Relaxed structures from a DFT study of atomic N adsorbed on aminated monoclinic HfO2(001), with 3.8 bridging NH2 and 3.8 bridging OH per nm²

They can include metastable forms and reference structures, such as a clean host or a free molecule. Learned potentials proposed many of the starting structures, and made any amorphous part.

A slab (H24Hf32N9O64, net moment 1 μB), relaxed in r2SCAN+rVV10 with the first 40 atoms held:
129
Lattice="10.179 0 0 0 10.3684 0 0 0 29" pbc="T T F"
H 4.284 1.05 5.001
H 9.373 1.047 5
H 4.287 6.232 5
H 9.374 6.232 5.001
H 3.098 2.048 5.49
H 8.188 2.046 5.488
H 3.101 7.231 5.486
H 8.187 7.23 5.488
N 3.767 1.36 5.815
N 8.857 1.359 5.814
N 3.769 6.543 5.813
N 8.856 6.543 5.814
O 4.429 3.962 6.258
O 9.518 3.962 6.258
O 4.428 9.146 6.258
O 9.518 9.146 6.258
H 0.518 0.019 6.366
H 5.608 0.019 6.365
H 0.519 5.203 6.365
H 5.607 5.203 6.369
O 1.145 0.739 6.639
O 6.234 0.739 6.64
O 1.146 5.925 6.638
O 6.234 5.923 6.642
Hf 2.993 4.974 7.156
Hf 8.082 4.974 7.157
Hf 2.992 10.159 7.157
Hf 8.082 10.158 7.157
Hf 5.071 2.413 7.383
Hf 10.161 2.412 7.382
Hf 5.071 7.597 7.383
Hf 10.16 7.596 7.383
O 1.775 3.385 7.637
O 6.864 3.384 7.637
O 1.775 8.568 7.637
O 6.864 8.569 7.637
O 3.574 1.24 8.471
O 8.664 1.239 8.471
O 3.574 6.424 8.47
O 8.663 6.423 8.471
O 4.037 3.897 8.777
O 9.129 3.899 8.776
O 4.038 9.081 8.773
O 9.128 9.079 8.77
O 0.783 1.693 9.328
O 5.875 1.686 9.317
O 0.781 6.875 9.335
O 5.875 6.867 9.324
Hf 2.462 2.78 9.664
Hf 7.551 2.777 9.652
Hf 2.466 7.959 9.657
Hf 7.553 7.957 9.654
Hf 4.693 0.23 10.106
Hf 9.792 0.218 10.102
Hf 4.694 5.408 10.113
Hf 9.793 5.403 10.119
O 1.325 4.305 10.376
O 6.399 4.291 10.379
O 1.324 9.482 10.364
O 6.402 9.478 10.362
O 3.124 1.334 11.048
O 8.222 1.332 11.033
O 3.124 6.517 11.058
O 8.216 6.518 11.059
O 3.631 3.847 11.343
O 8.707 3.839 11.327
O 3.625 9.023 11.332
O 8.71 9.021 11.321
O 0.34 0.856 12.007
O 5.445 0.9 11.985
O 0.331 6.04 12.039
O 5.439 6.074 12.003
Hf 7.147 10.148 12.244
Hf 2.068 4.949 12.296
Hf 7.137 4.949 12.27
Hf 2.058 10.129 12.267
Hf 4.292 2.409 12.739
Hf 9.39 2.397 12.701
Hf 4.268 7.574 12.728
Hf 9.367 7.583 12.72
O 0.905 3.447 13.008
O 0.874 8.649 13.029
O 5.954 8.691 13.046
O 5.985 3.489 13.067
O 2.713 1.274 13.607
O 7.826 1.263 13.589
O 2.7 6.474 13.64
O 7.768 6.456 13.649
O 3.181 3.945 13.924
O 8.304 3.929 13.893
O 3.174 9.118 13.898
O 8.262 9.126 13.874
O 5.008 1.738 14.704
O 10.055 1.823 14.743
O 4.983 6.994 14.732
O 9.99 7.028 14.769
Hf 6.737 8.006 14.933
Hf 6.805 2.723 14.991
Hf 1.686 2.752 14.975
Hf 1.655 7.936 14.995
Hf 3.751 0.2 15.219
Hf 8.868 0.207 15.202
Hf 8.854 5.362 15.202
Hf 3.733 5.413 15.327
O 0.501 4.48 15.602
N 5.465 4.243 15.74
O 0.537 9.648 15.696
O 5.624 9.631 15.721
H 1.12 5.212 15.919
H 1.167 10.366 15.984
H 6.247 10.351 16.008
O 2.326 1.206 16.128
O 7.447 1.206 16.143
O 2.185 6.407 16.167
O 7.424 6.46 16.231
N 2.996 8.982 16.549
N 8.095 8.996 16.511
N 2.817 3.808 16.59
N 8.058 3.851 16.568
H 6.677 5.928 16.629
O 5.368 5.091 16.772
H 8.773 8.303 16.805
H 8.733 3.184 16.925
H 3.66 8.287 16.871
H 3.476 3.153 16.994
H 7.466 4.115 17.349
H 7.593 9.28 17.344
H 2.269 4.174 17.36
H 2.478 9.279 17.368

A slab (H24Hf32N9O64, net moment 1 μB), relaxed in r2SCAN+rVV10 with the first 40 atoms held:
129
Lattice="10.179 0 0 0 10.3684 0 0 0 29" pbc="T T F"
H 4.284 1.05 5.001
H 9.373 1.047 5
H 4.287 6.232 5
H 9.374 6.232 5.001
H 3.098 2.048 5.49
H 8.188 2.046 5.488
H 3.101 7.231 5.486
H 8.187 7.23 5.488
N 3.767 1.36 5.815
N 8.857 1.359 5.814
N 3.769 6.543 5.813
N 8.856 6.543 5.814
O 4.429 3.962 6.258
O 9.518 3.962 6.258
O 4.428 9.146 6.258
O 9.518 9.146 6.258
H 0.518 0.019 6.366
H 5.608 0.019 6.365
H 0.519 5.203 6.365
H 5.607 5.203 6.369
O 1.145 0.739 6.639
O 6.234 0.739 6.64
O 1.146 5.925 6.638
O 6.234 5.923 6.642
Hf 2.993 4.974 7.156
Hf 8.082 4.974 7.157
Hf 2.992 10.159 7.157
Hf 8.082 10.158 7.157
Hf 5.071 2.413 7.383
Hf 10.161 2.412 7.382
Hf 5.071 7.597 7.383
Hf 10.16 7.596 7.383
O 1.775 3.385 7.637
O 6.864 3.384 7.637
O 1.775 8.568 7.637
O 6.864 8.569 7.637
O 3.574 1.24 8.471
O 8.664 1.239 8.471
O 3.574 6.424 8.47
O 8.663 6.423 8.471
O 4.038 3.897 8.775
O 9.128 3.897 8.776
O 4.037 9.082 8.776
O 9.129 9.081 8.772
O 0.785 1.686 9.324
O 5.872 1.689 9.327
O 0.783 6.871 9.325
O 5.872 6.873 9.328
Hf 2.463 2.776 9.658
Hf 7.553 2.775 9.657
Hf 2.463 7.959 9.657
Hf 7.554 7.96 9.658
Hf 4.696 0.224 10.11
Hf 9.788 0.222 10.109
Hf 4.699 5.407 10.111
Hf 9.786 5.409 10.111
O 1.317 4.297 10.372
O 6.409 4.297 10.373
O 1.315 9.476 10.377
O 6.408 9.483 10.367
O 3.127 1.334 11.046
O 8.219 1.333 11.046
O 3.128 6.517 11.047
O 8.216 6.517 11.05
O 3.625 3.84 11.334
O 8.714 3.841 11.335
O 3.62 9.024 11.335
O 8.716 9.023 11.325
O 0.345 0.876 12.008
O 5.429 0.873 12.012
O 0.346 6.065 12.01
O 5.431 6.054 12.015
Hf 2.056 4.949 12.271
Hf 7.146 4.947 12.272
Hf 2.058 10.136 12.272
Hf 7.145 10.135 12.265
Hf 4.293 2.404 12.723
Hf 9.38 2.401 12.721
Hf 4.28 7.582 12.723
Hf 9.379 7.59 12.724
O 0.893 3.471 13.037
O 5.987 3.466 13.039
O 5.967 8.657 13.03
O 0.879 8.676 13.061
O 2.719 1.276 13.613
O 7.799 1.284 13.609
O 2.7 6.461 13.616
O 7.801 6.46 13.618
O 3.191 3.936 13.905
O 8.284 3.94 13.912
O 3.184 9.12 13.91
O 8.262 9.133 13.872
O 10.071 1.799 14.74
O 4.958 6.987 14.747
O 10.056 6.993 14.749
O 4.976 1.809 14.757
Hf 6.78 2.747 14.994
Hf 1.686 2.752 14.985
Hf 1.673 7.946 15.004
Hf 6.768 7.93 14.967
Hf 3.767 0.207 15.23
Hf 8.853 0.204 15.218
Hf 3.748 5.394 15.23
Hf 8.841 5.398 15.235
O 0.522 4.445 15.69
O 5.611 4.439 15.693
O 5.625 9.616 15.704
O 0.525 9.64 15.764
H 1.144 5.164 15.985
H 6.229 5.16 15.991
H 1.163 10.362 16.015
O 2.331 1.22 16.139
O 2.311 6.408 16.144
H 6.251 10.282 16.08
O 7.453 1.232 16.152
O 7.38 6.397 16.155
N 8.128 8.93 16.429
N 2.98 3.819 16.564
N 8.079 3.829 16.574
N 2.999 9.003 16.566
H 3.643 3.123 16.884
H 8.732 3.123 16.893
H 3.67 8.313 16.881
H 2.457 4.122 17.377
H 7.541 4.117 17.383
H 2.493 9.313 17.387
N 8.495 8.423 17.581
H 8.221 7.454 17.739
H 9.379 8.73 17.972
